Relaxed structures: Pnnm CrB4(100) on Fm-3m Cu(110)

3 cells of CrB4(100) on 5 of Cu(110), with [01-1] along [1-11]; the film is strained by +0.8% and −3.9% in the plane and +0.7% along its normal. The learned potential PET-MAD placed the film on the substrate, for up to three pairs of terminations. DFT then relaxed up to 6 Å on each side of the interface, with the rest of the substrate held and the rest of the film rigid, and the same atoms of each slab alone.

The interface (60 B, 15 Cr and 50 Cu atoms), relaxed in r2SCAN+rVV10:
125
Lattice="-5.0479 3.5694 0 -2.5239 -7.1388 0 0 0 38.4" pbc="T T F"
Cu -3.782 -5.356 7.509
Cu -6.306 -1.787 7.509
Cu -3.782 -1.787 7.509
Cu -1.258 -1.787 7.509
Cu -3.782 1.783 7.509
Cu -7.568 -3.571 8.644
Cu -5.044 -3.571 8.644
Cu -2.52 -3.571 8.644
Cu -5.044 -0.002 8.644
Cu -2.52 -0.002 8.644
Cu -3.781 -5.354 9.941
Cu -6.305 -1.784 9.941
Cu -3.781 -1.784 9.941
Cu -1.257 -1.784 9.941
Cu -3.781 1.785 9.941
Cu -5.047 -3.57 11.177
Cu -2.523 -3.57 11.177
Cu -5.046 0 11.177
Cu -2.523 0 11.177
Cu -5.046 3.569 11.177
Cu -3.786 -5.354 12.415
Cu -6.31 -1.785 12.415
Cu -3.786 -1.785 12.415
Cu -1.262 -1.785 12.415
Cu -3.786 1.785 12.415
Cu -5.05 3.549 13.643
Cu -5.059 -3.549 13.655
Cu -2.537 -3.53 13.67
Cu -5.058 0.015 13.696
Cu -2.52 -0.026 13.705
Cu -3.811 -5.344 14.851
Cu -6.336 -1.74 14.883
Cu -3.786 1.74 14.931
Cu -1.268 -1.786 15.017
Cu -3.802 -1.734 14.988
Cu -5.095 -3.53 16.088
Cu -0.055 0.022 16.069
Cu -2.533 -3.522 16.167
Cu -5.064 0.001 16.305
Cu -2.543 -0.053 16.373
Cu -3.883 -5.251 17.236
Cu -6.335 -1.832 17.34
Cu -3.894 1.877 17.372
Cu -3.835 -1.851 17.556
Cu -1.303 -1.876 17.708
Cu -0.295 0.135 18.44
Cu -2.489 -3.774 18.613
Cu -5.111 -3.615 18.689
Cu -5.069 -0.207 19.001
Cu -2.614 0.961 19.18
B -4.29 -1.961 19.974
B -1.742 -0.765 19.963
B -6.792 -3.108 20.11
B -1 -2.246 20.11
B -3.538 -3.48 20.308
B -3.524 2.492 20.279
B -3.439 -6.374 20.422
B -6.04 -1.617 20.424
B -3.475 -0.475 20.394
B -1.826 -3.729 20.747
B -4.343 1.02 20.743
B -4.283 -4.937 20.856
Cr -5.224 -3.16 21.51
Cr -2.692 -1.967 21.508
Cr -5.233 2.776 21.525
B -3.64 -0.193 22.247
B -3.642 -6.133 22.278
B -6.154 -1.378 22.283
B -4.442 -4.66 22.645
B -1.908 -3.462 22.613
B -4.44 1.281 22.607
B -6.969 -2.876 22.828
B -4.429 -1.681 22.827
B -1.919 -0.495 22.82
B -1.11 -1.97 23.146
B -6.169 -4.353 23.157
B -3.628 -3.155 23.154
Cr -2.714 -4.924 23.877
Cr -5.241 -0.171 23.873
Cr -2.725 1.02 23.882
B -6.842 -3.123 24.66
B -4.318 -1.933 24.66
B -1.794 -0.743 24.66
B -6.043 -4.598 24.963
B -3.519 -3.408 24.963
B -0.995 -2.219 24.963
B -3.521 -6.383 25.198
B -6.044 -1.624 25.198
B -3.521 -0.434 25.198
B -4.319 -4.908 25.501
B -1.795 -3.718 25.501
B -4.319 1.041 25.501
Cr -5.239 -3.149 26.265
Cr -2.715 -1.959 26.265
Cr -5.239 2.8 26.265
B -3.63 -6.158 27.03
B -6.154 -1.399 27.03
B -3.63 -0.209 27.03
B -4.431 -4.67 27.331
B -1.907 -3.48 27.331
B -4.431 1.279 27.331
B -6.946 -2.902 27.607
B -4.422 -1.712 27.607
B -1.898 -0.522 27.607
B -6.148 -4.373 27.828
B -3.625 -3.184 27.828
B -1.101 -1.994 27.828
Cr -2.725 -4.92 28.604
Cr -5.248 -0.161 28.604
Cr -2.725 1.029 28.604
B -6.874 -3.075 29.49
B -4.35 -1.885 29.49
B -1.826 -0.695 29.49
B -6.027 -4.59 29.811
B -3.503 -3.4 29.811
B -0.979 -2.21 29.811
B -3.54 -6.362 29.974
B -6.064 -1.602 29.974
B -3.54 -0.413 29.974
B -4.337 -4.861 30.124
B -1.813 -3.671 30.124
B -4.337 1.088 30.124
Cr -5.226 -3.133 30.967
Cr -2.702 -1.943 30.967
Cr -5.226 2.816 30.967

The strained slab of Pnnm CrB4(100) alone (60 B and 15 Cr atoms), relaxed in r2SCAN+rVV10:
75
Lattice="-5.0479 3.5694 0 -2.5239 -7.1388 0 0 0 24" pbc="T T F"
B -4.265 -1.988 6.441
B -3.535 -3.43 6.682
B -6.866 -2.981 6.734
B -1.854 -0.614 6.736
B -3.501 -6.332 6.789
B -5.953 -1.56 6.778
B -3.566 -0.442 6.792
B -0.971 -2.337 7.016
B -3.461 2.417 7.035
B -4.268 -4.901 7.297
B -1.836 -3.77 7.258
B -4.315 0.99 7.303
Cr -5.242 -3.133 7.977
Cr -2.725 -1.944 7.984
Cr -5.249 2.808 7.955
B -6.174 -1.336 8.732
B -3.676 -0.154 8.743
B -3.65 -6.09 8.756
B -4.431 -4.629 9.1
B -1.917 -3.451 9.085
B -4.433 1.312 9.114
B -6.969 -2.831 9.296
B -4.453 -1.644 9.299
B -1.94 -0.457 9.29
B -6.158 -4.314 9.643
B -3.643 -3.124 9.642
B -1.127 -1.94 9.644
Cr -2.725 -4.897 10.381
Cr -5.257 -0.135 10.38
Cr -2.727 1.057 10.374
B -6.851 -3.089 11.146
B -4.327 -1.899 11.146
B -1.803 -0.71 11.146
B -6.052 -4.564 11.45
B -3.528 -3.375 11.45
B -1.004 -2.185 11.45
B -3.529 -6.349 11.684
B -6.053 -1.59 11.684
B -3.529 -0.4 11.684
B -4.328 -4.875 11.988
B -1.804 -3.685 11.988
B -4.328 1.074 11.988
Cr -5.247 -3.115 12.751
Cr -2.724 -1.925 12.751
Cr -5.247 2.834 12.751
B -3.639 -6.125 13.517
B -6.163 -1.366 13.517
B -3.639 -0.176 13.517
B -4.439 -4.636 13.817
B -1.915 -3.447 13.817
B -4.439 1.313 13.817
B -6.955 -2.868 14.093
B -4.431 -1.678 14.093
B -1.907 -0.488 14.093
B -6.157 -4.34 14.314
B -3.633 -3.15 14.314
B -1.109 -1.96 14.314
Cr -2.733 -4.886 15.09
Cr -5.257 -0.127 15.09
Cr -2.733 1.062 15.09
B -6.883 -3.041 15.976
B -4.359 -1.851 15.976
B -1.835 -0.662 15.976
B -6.036 -4.556 16.298
B -3.512 -3.367 16.298
B -0.988 -2.177 16.298
B -3.549 -6.328 16.46
B -6.073 -1.569 16.46
B -3.549 -0.379 16.46
B -4.345 -4.827 16.611
B -1.821 -3.637 16.611
B -4.345 1.122 16.611
Cr -5.235 -3.1 17.453
Cr -2.711 -1.91 17.453
Cr -5.235 2.849 17.453

The interface (60 B, 15 Cr and 50 Cu atoms), relaxed in r2SCAN+rVV10:
125
Lattice="-5.0479 3.5694 0 -2.5239 -7.1388 0 0 0 38.4" pbc="T T F"
Cu -3.782 -5.356 7.35
Cu -6.306 -1.787 7.35
Cu -3.782 -1.787 7.35
Cu -1.258 -1.787 7.35
Cu -3.782 1.783 7.35
Cu -7.568 -3.571 8.485
Cu -5.044 -3.571 8.485
Cu -2.52 -3.571 8.485
Cu -5.044 -0.002 8.485
Cu -2.52 -0.002 8.485
Cu -3.781 -5.354 9.783
Cu -6.305 -1.784 9.783
Cu -3.781 -1.784 9.783
Cu -1.257 -1.784 9.783
Cu -3.781 1.785 9.783
Cu -5.047 -3.57 11.018
Cu -2.523 -3.57 11.018
Cu -5.046 0 11.018
Cu -2.523 0 11.018
Cu -5.046 3.569 11.018
Cu -3.786 -5.354 12.256
Cu -6.31 -1.785 12.256
Cu -3.786 -1.785 12.256
Cu -1.262 -1.785 12.256
Cu -3.786 1.785 12.256
Cu -2.54 -7.122 13.489
Cu -2.531 -3.56 13.525
Cu -5.059 -3.54 13.527
Cu -5.035 -0.03 13.539
Cu -2.518 -0.022 13.487
Cu -3.806 1.79 14.704
Cu -3.827 -5.301 14.763
Cu -1.244 -1.85 14.788
Cu -6.326 -1.754 14.785
Cu -3.782 -1.808 14.839
Cu -2.52 0.004 15.89
Cu -0.065 0.046 15.905
Cu -2.559 -3.598 16.081
Cu -5.091 -3.516 16.066
Cu -5.017 -0.105 16.156
Cu -3.911 1.828 17.095
Cu -1.401 -1.9 17.286
Cu -6.369 -1.803 17.33
Cu -3.865 -5.208 17.378
Cu -3.884 -2.05 17.74
Cu -2.772 0.04 18.166
Cu -0.237 -0.078 18.257
Cu -5.425 -3.77 18.709
Cu -2.374 -3.618 18.913
Cu -5.007 1.298 19.323
B -6.527 -1.937 19.47
B -4.076 -0.656 19.532
B -1.517 0.683 19.632
B -3.132 -5.159 20.144
B -5.698 -0.505 20.112
B -3.154 0.755 20.135
Cr -4.694 -2.299 20.623
Cr -2.199 -1.113 20.56
Cr -7.247 -3.489 20.676
B -3.745 -4.123 21.48
B -1.238 -2.958 21.464
B -3.762 1.816 21.467
B -2.961 -5.594 21.827
B -5.498 -0.857 21.805
B -2.958 0.343 21.807
B -5.472 -3.83 21.877
B -2.95 -2.626 21.889
B -5.486 2.115 21.891
B -6.278 -2.357 22.306
B -3.764 -1.159 22.29
B -1.237 0.03 22.287
Cr -4.694 -5.324 23.09
Cr -2.165 -4.127 23.095
Cr -4.692 0.622 23.08
B -5.608 -3.553 23.797
B -3.085 -2.363 23.795
B -0.568 -1.179 23.8
B -6.405 -2.088 24.128
B -3.882 -0.898 24.128
B -1.361 0.29 24.125
B -3.888 -3.857 24.354
B -1.364 -2.67 24.359
B -3.888 2.091 24.352
B -3.092 -5.341 24.666
B -5.616 -0.582 24.666
B -3.092 0.608 24.666
Cr -7.22 -3.531 25.429
Cr -4.696 -2.341 25.429
Cr -2.172 -1.152 25.429
B -3.774 -4.1 26.194
B -1.25 -2.91 26.194
B -3.774 1.849 26.194
B -2.975 -5.575 26.497
B -5.499 -0.816 26.497
B -2.975 0.374 26.497
B -5.506 -3.784 26.722
B -2.982 -2.595 26.722
B -5.506 2.165 26.722
B -6.296 -2.316 27.059
B -3.772 -1.126 27.059
B -1.248 0.064 27.059
Cr -4.695 -5.311 27.753
Cr -2.171 -4.122 27.753
Cr -4.695 0.638 27.753
B -5.621 -3.522 28.569
B -3.098 -2.332 28.569
B -0.574 -1.143 28.569
B -6.443 -2.032 28.984
B -3.919 -0.842 28.984
B -1.395 0.348 28.984
B -3.894 -3.842 29.052
B -1.37 -2.652 29.052
B -3.894 2.107 29.052
B -3.109 -5.313 29.43
B -5.632 -0.554 29.43
B -3.109 0.636 29.43
Cr -7.186 -3.558 30.234
Cr -4.662 -2.368 30.234
Cr -2.138 -1.178 30.234
B -3.715 -4.255 30.76
B -1.191 -3.065 30.76
B -3.715 1.694 30.76
B -5.363 -4.067 31.12
B -2.839 -2.878 31.12
B -5.363 1.882 31.12

The strained slab of Pnnm CrB4(100) alone (60 B and 15 Cr atoms), relaxed in r2SCAN+rVV10:
75
Lattice="-5.0479 3.5694 0 -2.5239 -7.1388 0 0 0 25.6" pbc="T T F"
B -6.559 -1.778 7.125
B -4.035 -0.588 7.126
B -1.511 0.602 7.126
B -3.144 -5.174 7.474
B -5.668 -0.415 7.473
B -3.144 0.776 7.474
Cr -7.273 -3.471 8.014
Cr -4.749 -2.281 8.014
Cr -2.225 -1.091 8.014
B -3.758 -4.111 8.817
B -1.234 -2.922 8.818
B -3.758 1.838 8.819
B -2.976 -5.58 9.185
B -5.5 -0.821 9.185
B -2.976 0.368 9.185
B -5.476 -3.821 9.267
B -2.952 -2.631 9.268
B -5.475 2.128 9.267
B -6.292 -2.344 9.674
B -3.768 -1.154 9.674
B -1.244 0.035 9.674
Cr -4.696 -5.315 10.455
Cr -2.171 -4.125 10.455
Cr -4.694 0.634 10.455
B -5.615 -3.55 11.175
B -3.091 -2.36 11.175
B -0.567 -1.171 11.175
B -6.41 -2.082 11.503
B -3.886 -0.892 11.504
B -1.362 0.297 11.504
B -3.891 -3.854 11.731
B -1.367 -2.664 11.731
B -3.891 2.095 11.73
B -3.095 -5.335 12.038
B -5.62 -0.576 12.038
B -3.096 0.614 12.038
Cr -7.223 -3.525 12.801
Cr -4.699 -2.335 12.801
Cr -2.175 -1.146 12.801
B -3.777 -4.094 13.566
B -1.253 -2.904 13.566
B -3.777 1.855 13.566
B -2.978 -5.569 13.869
B -5.502 -0.81 13.869
B -2.978 0.379 13.869
B -5.509 -3.778 14.094
B -2.985 -2.589 14.094
B -5.509 2.171 14.094
B -6.299 -2.31 14.431
B -3.775 -1.12 14.431
B -1.251 0.07 14.431
Cr -4.698 -5.305 15.125
Cr -2.174 -4.115 15.125
Cr -4.698 0.644 15.125
B -5.625 -3.516 15.941
B -3.101 -2.326 15.941
B -0.577 -1.137 15.941
B -3.897 -3.836 16.424
B -1.373 -2.646 16.424
B -6.446 -2.025 16.356
B -3.923 -0.836 16.356
B -1.399 0.354 16.356
B -3.897 2.113 16.424
B -3.112 -5.307 16.802
B -5.636 -0.548 16.802
B -3.112 0.642 16.802
Cr -7.189 -3.552 17.607
Cr -4.665 -2.362 17.607
Cr -2.141 -1.172 17.607
B -3.718 -4.249 18.132
B -1.194 -3.059 18.132
B -3.718 1.7 18.132
B -5.366 -4.061 18.492
B -2.842 -2.872 18.492
B -5.366 1.888 18.492

The interface (60 B, 15 Cr and 50 Cu atoms), relaxed in r2SCAN+rVV10:
125
Lattice="-5.0479 3.5694 0 -2.5239 -7.1388 0 0 0 38.4" pbc="T T F"
Cu -3.782 -5.356 7.513
Cu -6.306 -1.787 7.513
Cu -3.782 -1.787 7.513
Cu -1.258 -1.787 7.513
Cu -3.782 1.783 7.513
Cu -7.568 -3.571 8.648
Cu -5.044 -3.571 8.648
Cu -2.52 -3.571 8.648
Cu -5.044 -0.002 8.648
Cu -2.52 -0.002 8.648
Cu -3.781 -5.354 9.945
Cu -6.305 -1.784 9.945
Cu -3.781 -1.784 9.945
Cu -1.257 -1.784 9.945
Cu -3.781 1.785 9.945
Cu -5.047 -3.57 11.18
Cu -2.523 -3.57 11.18
Cu -5.046 0 11.18
Cu -2.523 0 11.18
Cu -5.046 3.569 11.18
Cu -3.786 -5.354 12.418
Cu -6.31 -1.785 12.418
Cu -3.786 -1.785 12.418
Cu -1.262 -1.785 12.418
Cu -3.786 1.785 12.418
Cu -2.521 -3.593 13.635
Cu -5.044 -3.609 13.712
Cu -5.065 0.027 13.652
Cu -2.537 0.037 13.702
Cu -0.005 0.003 13.701
Cu -3.805 -1.777 14.827
Cu -6.307 -1.84 14.94
Cu -1.288 -1.727 14.934
Cu -3.796 -5.388 15.018
Cu -3.801 1.816 15.004
Cu -2.546 -3.551 16.023
Cu -5.081 0.014 16.074
Cu -5.066 -3.616 16.325
Cu -2.563 0.023 16.28
Cu -0.032 -0.015 16.308
Cu -3.837 -1.767 17.186
Cu -6.489 -1.705 17.429
Cu -1.197 -1.876 17.476
Cu -3.93 -5.55 17.697
Cu -3.774 1.909 17.672
Cu -2.889 -3.519 18.348
Cu -4.846 -0.102 18.457
Cu -0.066 -0.009 19.045
Cu -5.124 -2.618 19.131
Cu -2.583 -0.946 19.144
Cr -3.824 1.369 20.148
Cr -3.96 -4.697 20.163
Cr -1.414 -3.421 20.174
B -3.047 -6.329 21.019
B -5.573 -1.565 21.005
B -4.749 -3.083 21.146
B -2.222 -1.86 21.134
B -3.054 -0.346 21.064
B -4.743 2.887 21.121
B -2.221 -4.861 21.39
B -4.747 -0.087 21.385
B -2.209 1.088 21.457
B -5.56 -4.546 21.7
B -3.038 -3.358 21.658
B -5.555 1.412 21.657
Cr -3.946 -1.635 22.54
Cr -6.463 -2.827 22.56
Cr -1.413 -0.446 22.568
B -2.318 -4.653 23.298
B -4.837 0.107 23.299
B -2.314 1.295 23.32
B -3.123 -3.178 23.535
B -5.64 1.582 23.538
B -5.645 -4.364 23.551
B -3.117 -6.143 23.825
B -5.647 -1.382 23.817
B -3.122 -0.199 23.825
B -4.849 -2.864 24.119
B -2.323 -1.68 24.118
B -4.848 3.082 24.122
Cr -3.929 -4.62 24.892
Cr -1.405 -3.43 24.892
Cr -3.929 1.329 24.892
B -3.008 -6.379 25.656
B -5.532 -1.619 25.656
B -3.008 -0.43 25.656
B -4.733 -3.095 25.959
B -2.209 -1.905 25.959
B -4.732 2.854 25.959
B -2.21 -4.88 26.194
B -4.734 -0.12 26.194
B -2.21 1.069 26.194
B -5.532 -4.595 26.497
B -3.008 -3.405 26.497
B -5.532 1.354 26.497
Cr -6.453 -2.833 27.26
Cr -3.929 -1.643 27.26
Cr -1.406 -0.453 27.26
B -2.318 -4.64 28
B -4.842 0.12 28
B -2.318 1.309 28
B -5.657 -4.344 28.335
B -3.133 -3.155 28.335
B -5.657 1.605 28.335
B -3.114 -6.134 28.54
B -5.638 -1.375 28.54
B -3.114 -0.185 28.54
B -4.867 -2.842 28.904
B -2.344 -1.652 28.904
B -4.868 3.107 28.904
Cr -3.926 -4.633 29.67
Cr -1.402 -3.444 29.67
Cr -3.926 1.315 29.67
B -3.001 -6.426 30.387
B -5.524 -1.667 30.387
B -3.001 -0.477 30.387
B -2.166 -4.99 30.678
B -4.69 -0.231 30.678
B -2.166 0.959 30.678
B -4.723 -3.083 30.835
B -2.199 -1.893 30.835
B -4.723 2.866 30.835
B -5.571 -4.514 30.942
B -3.047 -3.325 30.942
B -5.571 1.435 30.942

The strained slab of Pnnm CrB4(100) alone (60 B and 15 Cr atoms), relaxed in r2SCAN+rVV10:
75
Lattice="-5.0479 3.5694 0 -2.5239 -7.1388 0 0 0 24" pbc="T T F"
Cr -3.925 -4.611 6.63
Cr -1.401 -3.421 6.63
Cr -3.925 1.338 6.631
B -3.042 -6.349 7.438
B -5.566 -1.59 7.438
B -3.042 -0.4 7.438
B -4.763 -3.077 7.583
B -2.239 -1.887 7.583
B -4.763 2.872 7.583
B -2.211 -4.889 7.768
B -4.734 -0.129 7.768
B -2.211 1.06 7.768
B -5.562 -4.561 8.107
B -3.038 -3.371 8.108
B -5.562 1.388 8.107
Cr -6.474 -2.828 9.002
Cr -3.95 -1.638 9.002
Cr -1.426 -0.448 9.002
B -2.322 -4.653 9.731
B -4.846 0.106 9.731
B -2.322 1.296 9.731
B -5.654 -4.369 9.973
B -3.13 -3.179 9.973
B -5.654 1.58 9.973
B -3.132 -6.139 10.245
B -5.656 -1.38 10.245
B -3.132 -0.19 10.245
B -4.859 -2.869 10.552
B -2.335 -1.679 10.552
B -4.859 3.08 10.552
Cr -3.94 -4.621 11.326
Cr -1.416 -3.431 11.326
Cr -3.94 1.328 11.326
B -3.019 -6.38 12.09
B -5.543 -1.62 12.09
B -3.019 -0.431 12.09
B -4.744 -3.096 12.394
B -2.22 -1.906 12.394
B -4.744 2.853 12.394
B -2.221 -4.88 12.628
B -4.745 -0.121 12.628
B -2.221 1.068 12.628
B -5.543 -4.596 12.932
B -3.019 -3.406 12.932
B -5.543 1.353 12.932
Cr -6.464 -2.834 13.694
Cr -3.94 -1.644 13.694
Cr -1.417 -0.454 13.694
B -2.329 -4.641 14.434
B -4.853 0.119 14.434
B -2.329 1.308 14.434
B -5.668 -4.345 14.769
B -3.144 -3.155 14.769
B -5.668 1.604 14.769
B -3.125 -6.135 14.974
B -5.649 -1.376 14.974
B -3.125 -0.186 14.974
B -4.878 -2.843 15.338
B -2.355 -1.653 15.338
B -4.878 3.106 15.338
Cr -3.937 -4.634 16.104
Cr -1.413 -3.445 16.104
Cr -3.937 1.315 16.104
B -3.012 -6.427 16.821
B -5.535 -1.668 16.821
B -3.012 -0.478 16.821
B -2.177 -4.991 17.113
B -4.701 -0.232 17.113
B -2.177 0.958 17.113
B -4.734 -3.084 17.27
B -2.21 -1.894 17.27
B -4.734 2.865 17.27
B -5.582 -4.515 17.377
B -3.058 -3.326 17.377
B -5.582 1.434 17.377
